Relaxed point defects in BaTe2O6 (Cmcm)

Each is one defect in a periodic cell, named by the atoms that it adds and removes. Nearby atoms may have rearranged, and its site needn't be the most stable one. Unless it was free, the lattice is the bulk crystal's, which may come from another functional.

Nb in place of one Te atom (Ba8NbO48Te15, charge -1), loosely relaxed in r2SCAN:
72
Lattice="2.7991 -6.435 7.3631 2.7991 -6.435 -7.3631 8.3972 6.435 0" pbc="T T T"
O 4.208 -5.045 -7.001
Te 5.577 -5.308 -5.554
Ba 8.385 -2.82 -5.499
O 11.21 -0.558 -5.476
O 5.64 -3.483 -5.409
O 4.129 -5.104 -3.996
O 7.102 -5.085 -3.986
O 9.877 1.334 -3.991
Te 2.805 -6.45 -3.66
Te 5.598 -0.002 -3.683
O 4.31 -1.361 -3.376
O 4.125 -7.806 -3.316
O 7.057 -7.785 -3.346
O 9.877 -1.361 -3.319
O 6.946 -1.338 -3.346
O 2.84 -2.958 -1.961
Ba 5.604 -3.609 -1.92
Ba 8.381 2.833 -1.896
O 5.609 -9.371 -1.81
Te 5.605 -7.542 -1.833
O 2.81 -5.838 -1.831
O 8.418 -5.846 -1.835
Ba 11.19 -3.619 -1.819
O 8.393 -2.923 -1.828
Te 2.773 -1.133 -1.829
Te 8.394 -1.095 -1.83
O 5.569 0.59 -1.838
O 1.4 -1.399 -0.375
O 4.12 -7.789 -0.32
O 7.084 -7.784 -0.321
O 9.72 -7.809 -0.33
O 4.259 -1.356 -0.32
O 9.873 -1.352 -0.326
O 6.906 -1.348 -0.337
Te 2.799 -6.437 -0.001
Te 8.414 -6.439 0.001
Te 5.581 0 -0.004
Nb 8.394 6.429 -0.002
O 4.121 -5.086 0.323
O 7.091 -5.09 0.335
O 9.738 -5.083 0.316
O 6.91 1.346 0.32
O 4.273 1.368 0.325
O 9.875 1.351 0.318
O 12.599 -5.04 0.376
O 8.432 -7.031 1.835
Te 5.6 -5.344 1.827
Te 11.221 -5.306 1.826
O 5.603 -3.516 1.825
Ba 2.805 -2.818 1.815
O 5.579 -0.595 1.832
O 11.182 -0.599 1.83
Te 8.389 1.105 1.831
O 8.385 2.934 1.808
Ba 5.61 -9.272 1.891
Ba 8.388 -2.83 1.911
O 11.154 -3.481 1.956
O 4.118 -5.076 3.314
O 7.049 -5.103 3.343
O 6.938 1.347 3.344
O 9.869 1.368 3.317
O 9.686 -5.079 3.373
Te 2.792 -6.422 3.659
Te 5.596 0 3.68
O 4.116 -7.774 3.987
O 6.893 -1.352 3.984
O 9.864 -1.332 3.993
O 8.355 -2.956 5.406
O 2.795 -5.879 5.475
Ba 5.599 -3.623 5.499
Te 8.41 -1.132 5.543
O 9.789 -1.39 6.997

Nb in place of one Te atom (Ba8NbO48Te15, charge +1), loosely relaxed in r2SCAN:
72
Lattice="2.7991 -6.435 7.3631 2.7991 -6.435 -7.3631 8.3972 6.435 0" pbc="T T T"
O 4.132 -5.106 -7.04
Te 5.619 -5.351 -5.531
O 5.585 -3.522 -5.538
Ba 8.398 -2.822 -5.529
O 11.261 -0.616 -5.521
O 4.128 -5.095 -4.018
O 7.096 -5.05 -4.035
O 9.867 1.323 -4.009
Te 2.807 -6.44 -3.67
Te 8.39 -6.422 -3.669
O 7.04 -7.75 -3.385
O 6.942 -1.339 -3.371
O 4.119 -7.798 -3.334
O 4.308 -1.399 -3.334
O 9.886 -1.354 -3.344
Ba 5.62 -3.618 -1.981
Ba 11.195 -3.618 -1.856
O 8.39 -2.919 -1.854
Te 8.389 -1.089 -1.856
O 5.566 0.612 -1.874
O 5.617 -9.364 -1.849
Te 5.596 -7.535 -1.828
O 2.867 -5.833 -1.815
O 8.269 -5.822 -1.807
O 2.815 -2.938 -1.839
Te 2.807 -1.111 -1.848
Ba 8.385 2.812 -1.832
O 1.316 -1.376 -0.35
O 6.899 -1.355 -0.365
O 9.864 -1.354 -0.357
O 4.106 -7.835 -0.318
O 7.061 -7.805 -0.305
O 9.706 -7.784 -0.341
O 4.252 -1.321 -0.304
Te 8.376 -6.456 0.02
Te 0.007 -0.015 -0.011
Te 5.602 0.01 -0.013
Te 11.205 -0.036 0.013
O 9.685 -5.091 0.337
O 12.674 -5.109 0.331
O 6.953 1.345 0.293
O 4.291 1.373 0.33
O 4.219 -5.234 0.43
O 9.931 1.353 0.361
O 7.012 -5.167 0.454
Ba 5.602 -9.312 1.844
O 8.431 -7.09 1.839
Te 11.185 -5.373 1.832
O 11.214 -3.545 1.837
Ba 8.643 -2.697 1.823
O 11.056 -0.677 1.839
O 5.671 -0.511 1.841
Te 8.393 1.074 1.847
O 8.38 2.903 1.848
Nb 5.594 -4.921 1.851
O 5.577 -3.158 1.86
Ba 2.563 -2.703 1.859
O 4.172 -5.201 3.234
O 6.96 -5.222 3.284
O 9.649 -5.071 3.297
O 9.906 1.336 3.344
O 6.958 1.337 3.412
Te 8.384 -6.462 3.662
Te 11.201 -0.042 3.668
O 4.126 -7.819 3.976
O 9.87 -1.371 4.039
O 6.888 -1.35 4.059
O 2.865 -5.846 5.497
O 8.384 -2.922 5.539
Te 8.383 -1.094 5.531
Ba 5.6 -3.601 5.661
O 9.874 -1.353 7.038

Nb in place of one Te atom (Ba8NbO48Te15, atomic moments summing to 0.8 μB), loosely relaxed in r2SCAN:
72
Lattice="2.7991 -6.435 7.3631 2.7991 -6.435 -7.3631 8.3972 6.435 0" pbc="T T T"
O 4.235 -5.061 -6.935
Te 5.577 -5.141 -5.533
Ba 8.433 -2.767 -5.495
O 11.235 -0.605 -5.468
O 5.647 -3.341 -5.395
O 4.191 -5.147 -4.02
O 7.012 -5.137 -4.012
O 9.932 1.322 -4.008
Te 11.213 -0.057 -3.66
Te 5.607 0.002 -3.676
O 4.284 -1.336 -3.417
O 4.132 -7.832 -3.304
O 7.073 -7.82 -3.319
O 6.917 -1.353 -3.295
O 9.866 -1.374 -3.322
O 2.844 -2.962 -1.988
O 8.379 -5.841 -1.857
Te 2.785 -1.137 -1.864
Ba 8.396 2.818 -1.94
O 5.62 -9.381 -1.771
Te 5.609 -7.552 -1.797
O 2.846 -5.845 -1.845
Ba 5.603 -3.602 -1.834
Ba 11.202 -3.632 -1.812
O 8.39 -2.934 -1.809
Te 8.393 -1.106 -1.817
O 5.499 0.588 -1.814
O 9.694 -7.821 -0.379
O 1.415 -1.401 -0.378
O 4.128 -7.789 -0.302
O 7.065 -7.763 -0.276
O 4.258 -1.38 -0.336
O 6.915 -1.35 -0.304
O 9.89 -1.36 -0.333
Te 2.8 -6.436 0
Te 8.421 -6.435 -0.001
Te 5.568 -0.031 0.007
Nb 8.382 6.35 -0.001
O 4.115 -5.081 0.328
O 9.776 -5.099 0.284
O 6.86 1.34 0.339
O 9.857 1.342 0.309
O 7.115 -5.075 0.35
O 12.646 -5.047 0.406
O 4.223 1.341 0.378
O 8.526 -7 1.837
Te 5.613 -5.338 1.83
Te 11.246 -5.311 1.819
O 5.601 -3.511 1.822
Ba 2.812 -2.838 1.813
O 5.481 -0.626 1.837
O 11.177 -0.594 1.833
Te 8.375 1.105 1.821
O 8.37 2.929 1.81
Ba 5.532 -9.233 1.872
Ba 8.419 -2.846 1.899
O 11.164 -3.489 1.972
O 4.115 -5.073 3.32
O 7.077 -5.084 3.322
O 6.859 1.348 3.307
O 9.851 1.359 3.323
O 9.725 -5.096 3.42
Te 5.58 -0.034 3.673
Te 11.187 0.017 3.666
O 4.115 -7.773 3.981
O 6.917 -1.351 3.952
O 9.873 -1.339 4.001
O 8.36 -2.963 5.402
O 2.801 -5.89 5.495
Ba 5.604 -3.631 5.451
Te 8.391 -1.139 5.514
O 9.766 -1.394 7.023
